Relaxed structures: ZnSe/GaP0.625Sb0.375 on Ge(110)

Each layer is strained to the substrate's lattice, and an alloy is one quasirandom cell.

A superlattice of the two layers (Ga32P20Sb12Se32Zn32), relaxed in r2SCAN:
128
Lattice="7.9903 0 0 0 11.3 0 0 0 32.103" pbc="T T T"
Zn 3.986 0.048 0.799
Zn 0.004 0.07 0.861
Zn 0.019 5.664 0.852
Se 1.97 4.138 1.002
Se 1.975 9.902 1.049
Se 6.014 9.889 1.03
Se 6.043 4.143 1.062
Zn 4.004 5.5 1.155
Se 4 1.319 2.946
Se 0.003 6.982 2.948
Se 0 1.306 3.003
Zn 1.984 2.706 3.002
Zn 6.01 2.713 3.05
Zn 1.993 8.402 3.009
Zn 6.006 8.412 3.004
Se 4.001 6.999 3.082
Se 1.999 4.16 4.974
Se 5.995 4.166 5.01
Zn 0.004 5.582 4.963
Se 2.003 9.81 5.008
Se 5.994 9.817 4.995
Zn 0.006 11.214 5.005
Zn 3.996 11.232 4.965
Zn 3.994 5.574 5.051
Se 0.002 1.341 6.992
Se 3.994 1.34 6.979
Zn 1.996 2.755 6.978
Zn 5.995 2.751 7.004
Se 0.002 6.98 6.981
Se 3.993 6.991 7.027
Zn 1.995 8.402 7.008
Zn 5.995 8.395 6.979
Se 1.993 4.152 8.989
Se 5.993 4.16 8.999
Zn 0.001 5.577 8.993
Zn 3.989 5.563 9
Se 1.993 9.821 8.998
Se 5.991 9.825 8.957
Zn 3.991 11.236 8.991
Zn 7.989 11.234 8.99
Zn 5.989 8.408 10.937
Se 3.991 1.331 11.013
Se 7.982 1.329 11
Zn 1.989 2.736 10.987
Zn 5.989 2.748 10.995
Se 3.989 6.999 10.971
Se 7.986 6.99 11
Zn 1.991 8.409 10.993
Zn 3.971 5.555 12.929
Se 5.98 9.815 12.925
Se 1.991 4.142 12.983
Se 5.986 4.164 12.983
Zn 0.01 5.561 12.997
Se 1.995 9.806 13.004
Zn 0 11.213 13.001
Zn 3.98 11.239 13.043
Se 3.941 6.966 14.924
Zn 5.973 8.359 14.889
Se 0.02 1.4 14.97
Se 0.029 6.975 15.029
Se 3.971 1.402 15.051
Zn 6.01 2.842 15.062
Zn 1.978 2.876 15.098
Zn 1.991 8.528 15.107
P 6.018 4.235 16.918
Ga 3.996 5.473 16.907
Sb 6.001 9.924 16.905
P 1.962 9.991 16.94
P 1.976 4.235 16.991
Ga 0.108 0.1 17.085
Ga 0.005 5.57 17.103
Ga 3.861 0.054 17.174
Ga 5.994 2.828 18.808
Ga 1.865 8.597 18.819
P 0.031 1.579 18.934
Sb 3.961 7.084 18.901
P 3.952 1.571 19
Ga 1.982 2.951 18.986
P 0.076 7.054 18.986
Ga 6.165 8.421 18.98
Ga 3.991 0.303 21.036
Ga 0.002 0.393 20.999
P 1.929 4.219 21.023
Sb 6.027 4.249 20.992
Ga 3.812 5.566 20.965
Ga 0.153 5.789 21.032
Sb 1.947 10.032 20.995
Sb 6.045 10.027 21.003
Ga 1.974 2.925 23.044
Sb 3.964 7.071 23.04
Ga 6.162 8.431 23.032
P 0.033 1.562 23.065
P 3.954 1.556 23.076
P 0.077 7.064 23.071
Ga 6.007 2.808 23.158
Ga 1.874 8.6 23.17
Ga 0.119 0.215 25.026
Ga 3.843 0.156 25.029
P 1.969 4.245 25.03
P 6.043 4.241 25.021
Ga 4.005 5.443 25.03
Ga 0.024 5.655 25.027
P 1.939 10.045 25.026
Sb 6.018 10 25.073
Ga 6.008 2.813 26.887
Ga 1.874 8.596 26.882
P 0.04 1.575 26.978
P 3.951 1.569 26.97
Ga 1.976 2.947 27.026
P 0.081 7.055 26.99
Sb 3.954 7.057 27.03
Ga 6.157 8.403 27.1
Ga 3.996 0.307 28.997
Ga 0.004 0.389 29.025
Sb 6.025 4.27 29.043
Ga 0.142 5.81 29.045
Sb 1.956 10.039 29.046
P 1.931 4.233 29.067
Ga 3.817 5.589 29.131
Sb 6.043 10.036 29.104
Ga 1.982 2.815 30.996
P 0.018 1.494 31.109
P 3.975 1.496 31.053
Ga 6.002 2.735 31.128
P 0.047 7.068 31.08
Ga 6.138 8.447 31.135
Ga 1.891 8.499 31.14
Sb 3.988 7.032 31.245
